Relaxed structures: Fm-3m BaF2(110) on F-43m InP(100)

4 cells of BaF2(110) on 6 of InP(100), with [1-10] along [01-1]; the film is strained by +1.4% and −4.4% in the plane and +1.2% along its normal. The learned potential PET-MAD placed the film on the substrate, for up to three pairs of terminations. DFT then relaxed up to 6 Å on each side of the interface, with the rest of the substrate held and the rest of the film rigid, and the same atoms of each slab alone.

The interface (36 Ba, 72 F, 48 In and 48 P atoms), relaxed in r2SCAN+rVV10:
204
Lattice="0 8.3241 0 -12.4861 -4.162 0 0 0 56" pbc="T T F"
In -8.325 0.005 7.108
In -0.001 0.005 7.108
In -4.163 4.167 7.108
P -8.323 -2.378 7.313
P -4.161 1.784 7.313
P -8.323 2.387 7.315
P 0.001 2.387 7.315
P 0.001 5.946 7.313
P -4.161 6.549 7.315
In -10.404 -2.082 8.868
In -6.246 -2.082 8.869
In -10.409 2.08 8.869
In -6.242 2.08 8.868
In -2.084 2.08 8.869
In -2.08 6.242 8.868
P -10.398 -0.002 10.357
P -6.25 -0.001 10.356
P -2.074 -0.002 10.357
P -10.412 4.161 10.356
P -6.236 4.16 10.357
P -2.088 4.161 10.356
In -8.324 0 11.82
In -4.162 0 11.82
In 0 0 11.82
In -8.324 4.162 11.82
In -4.162 4.162 11.82
In 0 4.162 11.82
P -8.324 -2.081 13.291
P -8.324 2.081 13.291
P -4.162 2.081 13.291
P 0 2.081 13.291
P -4.162 6.243 13.291
P 0 6.243 13.291
In -10.405 -2.081 14.763
In -6.243 -2.081 14.763
In -10.405 2.081 14.763
In -6.243 2.081 14.763
In -2.081 2.081 14.763
In -2.081 6.243 14.763
P -10.405 0 16.234
P -6.243 0 16.234
P -2.081 0 16.234
P -10.405 4.162 16.234
P -6.243 4.162 16.234
P -2.081 4.162 16.234
In -8.324 0 17.706
In -4.162 0 17.706
In 0 0 17.706
In -8.324 4.162 17.706
In -4.162 4.162 17.706
In 0 4.162 17.706
P -8.324 -2.081 19.177
P -8.324 2.081 19.177
P -4.162 2.081 19.177
P 0 2.081 19.177
P -4.162 6.243 19.177
P 0 6.243 19.177
In -10.405 -2.081 20.649
In -6.243 -2.081 20.649
In -10.405 2.081 20.649
In -6.243 2.081 20.649
In -2.081 2.081 20.649
In -2.081 6.243 20.649
P -10.405 0 22.12
P -6.243 0 22.12
P -2.081 0 22.12
P -10.405 4.162 22.12
P -6.243 4.162 22.12
P -2.081 4.162 22.12
In -8.324 0 23.592
In -4.162 0 23.592
In 0 0 23.592
In -8.324 4.162 23.592
In -4.162 4.162 23.592
In 0 4.162 23.592
P -8.293 -2.095 25.029
P -8.309 2.099 25.053
P -4.15 2.076 25.084
P -0.027 2.085 25.079
P -4.151 6.237 25.1
P -0.037 6.236 25.051
In -10.36 -2.105 26.48
In -10.43 2.073 26.482
In -6.231 2.044 26.552
In -2.105 2.016 26.616
In -6.258 6.185 26.555
In -2.068 6.155 26.603
P -9.909 0.027 27.963
P -10.845 4.182 28.017
P -6.535 -0.03 28.066
P -6.114 4.129 28.136
P -1.873 -0.073 28.169
P -2.179 4.109 28.2
In -12.239 -0.239 28.423
In -8.521 3.98 28.553
In -4.221 -0.225 28.822
F -11.936 -0.91 30.557
F -8.415 3.402 30.739
F -5.035 -0.777 30.897
Ba -0.732 1.031 31.175
Ba -6.98 1.174 31.183
Ba -6.651 5.383 31.292
F -11.77 3.095 31.429
Ba -0.914 5.29 31.404
F -2.322 7.361 31.409
F -8.255 -1 31.456
F -5.489 3.166 31.541
F -2.183 3.097 31.556
F -11.637 -2.967 33.334
Ba -10.102 3.202 33.337
Ba -9.977 -0.991 33.362
F -11.671 0.987 33.407
F -5.508 1 33.41
F -8.473 1.195 33.353
F -8.369 5.174 33.364
Ba -3.778 -0.93 33.509
F -2.149 1.064 33.513
Ba -3.818 3.113 33.485
F -5.354 5.33 33.488
F -2.27 5.258 33.581
F -11.503 -0.998 35.634
F -8.547 -0.998 35.58
Ba -6.957 1.096 35.64
Ba -0.644 1.1 35.645
F -11.533 3.17 35.581
F -8.563 3.176 35.63
F -5.347 -0.978 35.69
F -5.349 3.152 35.675
F -2.263 3.156 35.694
Ba -6.932 5.24 35.652
Ba -0.658 5.234 35.671
F -2.254 7.339 35.686
F -11.638 -3.08 37.861
Ba -10.039 -0.998 37.861
Ba -3.796 -0.998 37.861
F -11.638 1.082 37.861
F -8.44 1.083 37.861
F -5.395 1.082 37.861
F -2.196 1.083 37.861
Ba -10.039 3.164 37.861
Ba -3.796 3.164 37.861
F -8.44 5.245 37.861
F -5.395 5.244 37.861
F -2.196 5.245 37.861
F -11.561 -0.998 40.065
F -8.517 -0.999 40.064
F -5.318 -0.998 40.065
Ba -6.917 1.083 40.064
Ba -0.674 1.083 40.064
F -11.561 3.164 40.065
F -8.517 3.163 40.064
F -5.318 3.164 40.065
F -2.273 3.163 40.064
Ba -6.917 5.245 40.064
Ba -0.674 5.245 40.064
F -2.273 7.325 40.064
F -11.638 -3.08 42.268
Ba -10.039 -0.998 42.268
Ba -3.796 -0.998 42.268
F -11.638 1.082 42.268
F -8.44 1.083 42.268
F -5.395 1.082 42.268
F -2.196 1.083 42.268
Ba -10.039 3.164 42.268
Ba -3.796 3.164 42.268
F -8.44 5.245 42.268
F -5.395 5.244 42.268
F -2.196 5.245 42.268
F -11.544 -1 44.494
F -8.528 -1.001 44.493
F -5.301 -1 44.494
Ba -6.917 1.081 44.459
Ba -0.674 1.081 44.459
F -11.544 3.162 44.494
F -8.528 3.161 44.493
F -5.301 3.162 44.494
F -2.285 3.161 44.493
Ba -6.917 5.243 44.459
Ba -0.674 5.243 44.459
F -2.285 7.324 44.493
F -11.654 -3.083 46.672
F -11.654 1.079 46.672
F -8.421 1.079 46.673
F -5.41 1.079 46.672
F -2.178 1.079 46.673
F -8.421 5.241 46.673
F -5.41 5.241 46.672
F -2.178 5.241 46.673
Ba -10.038 -1.002 46.761
Ba -3.795 -1.002 46.761
Ba -10.038 3.16 46.761
Ba -3.795 3.16 46.761
Ba -6.916 1.076 48.763
Ba -0.673 1.075 48.763
Ba -6.916 5.237 48.763
Ba -0.673 5.237 48.763
F -11.67 -1.005 48.864
F -8.408 -1.006 48.866
F -5.426 -1.005 48.864
F -11.67 3.157 48.864
F -8.408 3.156 48.866
F -5.426 3.157 48.864
F -2.165 3.156 48.866
F -2.165 7.318 48.866

The strained slab of Fm-3m BaF2(110) alone (36 Ba and 72 F atoms), relaxed in r2SCAN+rVV10:
108
Lattice="0 8.3241 0 -12.4861 -4.162 0 0 0 30.72" pbc="T T F"
F -11.667 -1.024 6.561
F -8.405 -1.023 6.559
F -5.424 -1.022 6.56
F -11.666 3.139 6.559
F -8.405 3.139 6.559
F -5.423 3.139 6.558
F -2.161 3.139 6.556
F -2.161 7.301 6.556
Ba -6.912 1.059 6.661
Ba -0.67 1.058 6.66
Ba -6.913 5.22 6.661
Ba -0.67 5.22 6.661
Ba -10.034 -1.02 8.664
Ba -3.792 -1.019 8.663
Ba -10.037 3.142 8.662
Ba -3.792 3.142 8.663
F -11.649 -3.101 8.753
F -11.649 1.061 8.753
F -8.419 1.062 8.752
F -5.406 1.062 8.753
F -2.177 1.061 8.752
F -8.419 5.222 8.752
F -5.406 5.223 8.753
F -2.176 5.223 8.752
F -11.543 -1.018 10.934
F -8.527 -1.018 10.934
F -5.299 -1.018 10.934
F -11.542 3.144 10.934
F -8.527 3.144 10.935
F -5.299 3.144 10.934
F -2.284 3.144 10.934
F -2.284 7.306 10.934
Ba -6.914 1.064 10.968
Ba -0.671 1.063 10.968
Ba -6.914 5.225 10.968
Ba -0.671 5.225 10.968
F -11.635 -3.098 13.158
Ba -10.036 -1.016 13.158
Ba -3.793 -1.016 13.158
F -11.635 1.064 13.158
F -8.437 1.066 13.159
F -5.392 1.064 13.158
F -2.194 1.066 13.159
Ba -10.036 3.146 13.158
Ba -3.793 3.146 13.158
F -8.437 5.228 13.159
F -5.392 5.226 13.158
F -2.194 5.228 13.159
F -11.558 -1.015 15.362
F -8.514 -1.017 15.362
F -5.315 -1.015 15.362
Ba -6.914 1.065 15.362
Ba -0.671 1.065 15.362
F -11.558 3.147 15.362
F -8.514 3.145 15.362
F -5.315 3.147 15.362
F -2.271 3.145 15.362
Ba -6.914 5.227 15.362
Ba -0.671 5.227 15.362
F -2.271 7.307 15.362
F -11.635 -3.098 17.565
Ba -10.036 -1.016 17.565
Ba -3.793 -1.016 17.565
F -11.635 1.064 17.565
F -8.437 1.066 17.566
F -5.392 1.064 17.565
F -2.194 1.066 17.566
Ba -10.036 3.146 17.565
Ba -3.793 3.146 17.565
F -8.437 5.228 17.566
F -5.392 5.226 17.565
F -2.194 5.228 17.566
F -11.542 -1.017 19.792
F -8.525 -1.018 19.791
F -5.299 -1.018 19.792
Ba -6.914 1.064 19.756
Ba -0.671 1.064 19.756
F -11.542 3.144 19.792
F -8.525 3.144 19.791
F -5.299 3.144 19.792
F -2.282 3.144 19.791
Ba -6.914 5.226 19.756
Ba -0.671 5.226 19.756
F -2.282 7.306 19.791
F -11.651 -3.1 21.969
F -11.651 1.062 21.969
F -8.419 1.061 21.971
F -5.408 1.062 21.969
F -2.176 1.061 21.971
F -8.419 5.223 21.971
F -5.408 5.224 21.969
F -2.176 5.223 21.971
Ba -10.036 -1.02 22.058
Ba -3.792 -1.02 22.058
Ba -10.036 3.142 22.058
Ba -3.792 3.142 22.058
Ba -6.914 1.058 24.06
Ba -0.67 1.058 24.06
Ba -6.914 5.22 24.06
Ba -0.67 5.22 24.06
F -11.667 -1.023 24.161
F -8.405 -1.024 24.164
F -5.424 -1.023 24.161
F -11.667 3.139 24.161
F -8.405 3.139 24.164
F -5.424 3.139 24.161
F -2.162 3.139 24.164
F -2.162 7.301 24.164

The interface (36 Ba, 72 F, 48 In and 48 P atoms), relaxed in r2SCAN+rVV10:
204
Lattice="0 8.3241 0 -12.4861 -4.162 0 0 0 57.6" pbc="T T F"
P -8.32 -2.136 6.619
P -12.482 2.026 6.619
P -4.158 2.026 6.619
In -9.93 -2.075 8.442
In -5.768 2.087 8.442
In -1.606 6.25 8.442
In -6.722 -2.071 8.452
In -10.884 2.091 8.452
In -2.56 2.091 8.452
P -10.405 0.005 9.85
P -2.081 0.005 9.85
P -6.243 4.167 9.85
P -6.248 0.008 9.853
P -10.41 4.17 9.853
P -2.086 4.17 9.853
In -8.328 0.025 11.348
In -4.164 -0.025 11.344
In -0.003 0.025 11.348
In -8.326 4.137 11.344
In -0.002 4.137 11.344
In -4.165 4.187 11.348
P -8.324 -2.081 12.813
P -8.324 2.081 12.813
P -4.162 2.081 12.813
P 0 2.081 12.813
P -4.162 6.243 12.813
P 0 6.243 12.813
In -10.405 -2.081 14.284
In -6.243 -2.081 14.284
In -10.405 2.081 14.284
In -6.243 2.081 14.284
In -2.081 2.081 14.284
In -2.081 6.243 14.284
P -10.405 0 15.756
P -6.243 0 15.756
P -2.081 0 15.756
P -10.405 4.162 15.756
P -6.243 4.162 15.756
P -2.081 4.162 15.756
In -8.324 0 17.227
In -4.162 0 17.227
In 0 0 17.227
In -8.324 4.162 17.227
In -4.162 4.162 17.227
In 0 4.162 17.227
P -8.324 -2.081 18.699
P -8.324 2.081 18.699
P -4.162 2.081 18.699
P 0 2.081 18.699
P -4.162 6.243 18.699
P 0 6.243 18.699
In -10.405 -2.081 20.17
In -6.243 -2.081 20.17
In -10.405 2.081 20.17
In -6.243 2.081 20.17
In -2.081 2.081 20.17
In -2.081 6.243 20.17
P -10.405 0 21.642
P -6.243 0 21.642
P -2.081 0 21.642
P -10.405 4.162 21.642
P -6.243 4.162 21.642
P -2.081 4.162 21.642
In -8.324 0 23.113
In -4.162 0 23.113
In 0 0 23.113
In -8.324 4.162 23.113
In -4.162 4.162 23.113
In 0 4.162 23.113
P -8.324 -2.081 24.585
P -8.324 2.081 24.585
P -4.162 2.081 24.585
P 0 2.081 24.585
P -4.162 6.243 24.585
P 0 6.243 24.585
In -6.255 -2.081 26.034
In -6.236 2.082 26.02
In -10.381 -2.08 26.098
In -10.418 2.082 26.08
In -2.105 2.081 26.102
In -2.069 6.244 26.064
P -6.247 0.01 27.45
P -6.245 4.153 27.45
P -10.393 0.016 27.619
P -2.065 -0.03 27.607
P -10.392 4.148 27.618
P -2.066 4.192 27.606
In -4.22 -0.434 28.937
In -4.219 4.596 28.937
In -8.239 0.446 28.987
In -8.238 3.719 28.986
In -12.472 -3.669 29.06
In -12.473 -0.492 29.06
P -5.08 6.243 30.509
P -7.595 2.083 30.672
P -0.133 2.081 30.899
F -11.191 0.025 33.299
F -8.161 -0.023 33.323
F -4.907 0.017 33.342
F -1.88 -0.008 33.309
F -11.191 4.141 33.3
F -4.907 4.149 33.342
F -8.161 4.189 33.322
F -1.88 4.175 33.309
Ba -9.692 -2.079 33.401
Ba -3.389 2.084 33.421
Ba -9.655 2.083 33.451
Ba -3.401 6.245 33.473
Ba -6.539 0 35.437
Ba -6.539 4.166 35.437
F -11.164 -2.079 35.508
F -8.168 -2.079 35.51
Ba -0.29 0.002 35.452
F -11.172 2.083 35.547
F -8.146 2.083 35.532
F -4.912 2.083 35.517
F -1.906 2.083 35.518
Ba -0.29 4.164 35.452
F -4.928 6.245 35.545
F -1.887 6.245 35.56
Ba -9.653 -2.079 37.738
F -11.269 -0.002 37.707
F -8.045 0.002 37.706
F -5.031 0.003 37.707
F -1.804 0.007 37.707
Ba -3.42 2.083 37.741
F -11.269 4.169 37.707
F -8.045 4.164 37.706
F -5.031 4.164 37.707
F -1.804 4.159 37.707
Ba -9.656 2.083 37.75
Ba -3.417 6.245 37.754
F -11.181 -2.078 39.931
F -8.136 -2.08 39.931
Ba -6.537 0.002 39.931
Ba -0.294 0.002 39.931
F -11.181 2.084 39.931
F -8.136 2.082 39.931
F -4.938 2.084 39.931
F -1.893 2.082 39.931
Ba -6.537 4.164 39.931
Ba -0.294 4.164 39.931
F -4.938 6.246 39.931
F -1.893 6.244 39.931
Ba -9.659 -2.079 42.134
F -11.258 0.001 42.134
F -8.059 0.003 42.135
F -5.015 0.001 42.134
F -1.816 0.003 42.135
Ba -9.659 2.083 42.134
Ba -3.415 2.083 42.134
F -11.258 4.163 42.134
F -8.059 4.165 42.135
F -5.015 4.163 42.134
F -1.816 4.165 42.135
Ba -3.415 6.245 42.134
F -11.181 -2.078 44.338
F -8.136 -2.08 44.338
Ba -6.537 0.002 44.338
Ba -0.294 0.002 44.338
F -11.181 2.084 44.338
F -8.136 2.082 44.338
F -4.938 2.084 44.338
F -1.893 2.082 44.338
Ba -6.537 4.164 44.338
Ba -0.294 4.164 44.338
F -4.938 6.246 44.338
F -1.893 6.244 44.338
Ba -9.658 -2.08 46.529
Ba -9.658 2.082 46.529
Ba -3.415 2.082 46.529
Ba -3.415 6.244 46.529
F -11.27 0 46.563
F -8.043 0 46.564
F -5.027 0 46.563
F -1.8 0 46.564
F -11.27 4.162 46.563
F -8.043 4.162 46.564
F -5.027 4.162 46.563
F -1.8 4.162 46.564
F -11.163 -2.083 48.743
F -8.152 -2.082 48.742
F -11.163 2.079 48.743
F -8.152 2.079 48.742
F -4.92 2.079 48.743
F -1.909 2.079 48.742
F -4.92 6.241 48.743
F -1.909 6.242 48.742
Ba -6.537 -0.002 48.831
Ba -0.293 -0.002 48.831
Ba -6.537 4.16 48.831
Ba -0.293 4.16 48.831
Ba -9.658 -2.086 50.833
Ba -9.658 2.076 50.833
Ba -3.415 2.076 50.833
Ba -3.415 6.238 50.833
F -11.149 -0.006 50.936
F -8.168 -0.005 50.934
F -4.906 -0.006 50.936
F -1.925 -0.005 50.934
F -11.149 4.157 50.936
F -8.168 4.157 50.934
F -4.906 4.157 50.936
F -1.925 4.157 50.934
